Relaxed surfaces of Hg4TeSe3 (Pmn21)

Miller indices refer to the conventional cell with roughly a = 8.9 Å, b = 7.7 Å, c = 7.3 Å. A slab's termination, or an adsorbate's site, needn't be the most stable one. Unless it was free, the lattice is the bulk crystal's, which may come from another functional.

A (110) slab (16 Hg, 12 Se and 4 Te atoms), relaxed in r2SCAN:
32
Lattice="7.273 0 0 0 11.7383 0 0 0 24.8857" pbc="T T F"
Te 2.829 11.001 6.874
Se 6.431 8.304 7.52
Hg 0.281 10.631 7.834
Hg 3.962 8.867 8.17
Se 2.867 3.391 8.329
Hg 3.5 0.909 9.048
Se 6.34 0.855 9.152
Hg 0.473 3.066 9.167
Hg 0.162 7.471 9.798
Se 2.832 7.441 10.057
Hg 3.744 4.8 10.338
Se 6.448 4.993 10.444
Se 2.774 11.709 11.461
Hg 0.049 0.02 11.552
Te 6.443 9.124 11.953
Hg 3.588 9.161 11.983
Te 2.806 4.291 12.933
Hg 7.225 4.253 12.902
Hg 3.686 1.656 13.334
Se 6.41 1.705 13.425
Se 2.812 8.422 14.441
Hg 0.107 8.614 14.547
Se 6.468 5.974 14.829
Hg 3.799 5.944 15.088
Se 2.704 0.821 15.734
Hg 4.109 10.348 15.718
Hg 7.137 0.767 15.838
Se 6.503 10.023 16.556
Hg 0.325 4.547 16.715
Hg 3.917 2.783 17.051
Se 2.794 5.111 17.365
Te 6.465 2.413 18.012

A (100) slab (16 Hg, 12 Se and 4 Te atoms), relaxed in r2SCAN with the first 16 atoms held:
32
Lattice="7.273 0 0 0 7.6841 0 0 0 29.8572" pbc="T T F"
Se 6.465 1.338 11.567
Hg 3.765 1.402 11.567
Te 2.837 6.419 11.567
Hg 7.272 6.471 11.567
Hg 0.171 2.601 13.717
Se 2.854 2.572 13.805
Se 6.49 5.112 13.765
Hg 3.807 5.083 13.853
Hg 3.635 1.213 16.004
Te 6.474 1.265 16.004
Hg 0.128 6.282 16.004
Se 2.829 6.347 16.004
Se 2.854 2.572 18.202
Hg 3.807 5.083 18.154
Se 6.49 5.112 18.242
Hg 0.171 2.601 18.29
Te 6.474 1.386 6.877
Se 2.812 6.316 6.984
Hg 3.9 0.872 7.732
Hg 0.349 6.716 7.752
Hg 3.754 5.192 9.168
Hg 0.089 2.459 9.284
Se 2.811 2.622 9.377
Se 6.448 5.066 9.419
Hg 3.804 1.408 20.426
Te 2.85 6.416 20.447
Hg 7.261 6.462 20.448
Se 6.509 1.373 20.492
Hg 0.519 3.12 22.127
Hg 4.123 4.57 22.165
Se 6.531 5.271 22.733
Se 2.897 2.393 22.751

A (120) slab (24 Hg, 18 Se and 6 Te atoms), relaxed in r2SCAN:
48
Lattice="7.273 0 0 0 19.3395 0 0 0 24.1453" pbc="T T F"
Se 6.465 16.686 7.072
Se 2.818 0.054 7.276
Se 6.443 5.06 7.809
Hg 4.037 17.159 7.777
Hg 0.398 18.783 7.943
Te 2.793 7.85 8.017
Te 6.505 12.594 8.463
Hg 3.982 5.435 8.57
Hg 0.235 7.198 8.847
Se 2.704 15.281 9.149
Hg 7.117 15.212 9.225
Hg 3.734 1.043 9.55
Hg 3.989 12.998 9.454
Se 6.441 1.023 9.693
Hg 0.087 3.587 9.788
Se 2.793 3.559 9.991
Hg 3.73 8.651 10.519
Se 6.429 8.735 10.69
Hg 0.081 11.374 10.78
Se 2.802 11.206 10.986
Hg 3.645 16.274 11.467
Se 6.392 16.261 11.553
Hg 7.217 18.838 11.77
Te 2.794 18.927 11.81
Te 6.431 4.484 12.335
Hg 3.58 4.573 12.375
Se 2.756 7.151 12.592
Hg 0.008 7.137 12.678
Se 6.438 12.205 13.159
Hg 3.718 12.037 13.365
Se 2.793 14.676 13.456
Hg 0.094 14.76 13.627
Se 6.43 0.513 14.154
Hg 3.723 0.485 14.357
Se 2.804 3.049 14.452
Hg 0.098 3.028 14.596
Hg 0.353 10.413 14.691
Hg 3.481 8.199 14.92
Se 6.34 8.13 14.996
Hg 3.872 16.213 15.298
Hg 0.346 17.977 15.575
Te 2.868 10.817 15.682
Te 6.429 15.561 16.128
Hg 4.034 4.628 16.203
Se 2.807 18.351 16.336
Hg 0.401 6.252 16.368
Se 6.455 4.017 16.869
Se 2.828 6.725 17.073

A (100) slab (32 Hg, 24 Se and 8 Te atoms), relaxed in r2SCAN:
64
Lattice="7.273 0 0 0 15.3682 0 0 0 32.1439" pbc="T T F"
Se 2.8 9.846 7.248
Se 6.437 13.168 7.281
Hg 0.92 11.435 7.42
Hg 4.555 11.579 7.397
Se 6.405 1.413 9.245
Te 2.797 6.228 9.153
Se 6.364 9.075 9.241
Te 2.758 14.101 9.172
Hg 3.774 8.716 9.88
Hg 0.048 14.414 9.904
Hg 0.239 6.839 9.976
Hg 3.98 1.074 10.093
Hg 0.113 2.58 11.366
Hg 0.064 10.272 11.383
Hg 3.685 12.794 11.441
Hg 3.693 5.179 11.553
Se 6.404 5.12 11.657
Se 2.744 10.264 11.733
Se 6.379 12.781 11.722
Se 2.756 2.606 11.801
Te 6.393 1.338 13.805
Se 2.743 6.328 13.814
Te 6.406 9.003 13.805
Se 2.752 13.977 13.76
Hg 0.022 6.333 13.902
Hg 3.581 8.854 13.948
Hg 0.061 14.071 13.941
Hg 3.562 1.126 13.986
Hg 3.718 5.119 15.99
Hg 3.697 12.83 15.972
Se 2.753 2.584 16.068
Se 6.402 5.091 16.082
Se 2.765 10.277 16.062
Se 6.39 12.784 16.076
Hg 0.061 2.539 16.172
Hg 0.082 10.249 16.154
Hg 3.697 1.297 18.203
Hg 7.217 6.514 18.195
Hg 3.659 9.035 18.242
Hg 7.199 14.242 18.157
Te 2.77 6.365 18.339
Se 6.379 9.04 18.33
Te 2.756 14.031 18.339
Se 6.389 1.391 18.384
Se 6.393 12.763 20.343
Se 2.743 2.588 20.422
Se 6.38 5.104 20.41
Se 2.768 10.248 20.487
Hg 0.057 10.189 20.591
Hg 0.049 2.574 20.703
Hg 3.701 5.097 20.761
Hg 3.749 12.788 20.778
Hg 0.343 14.294 22.05
Hg 3.684 0.955 22.24
Hg 3.875 8.53 22.168
Hg 0.138 6.652 22.264
Se 2.728 6.293 22.903
Se 2.768 13.955 22.899
Te 6.394 1.268 22.972
Te 6.433 9.14 22.99
Hg 0.919 3.789 24.747
Hg 4.556 3.933 24.723
Se 2.8 2.2 24.863
Se 6.436 5.522 24.896
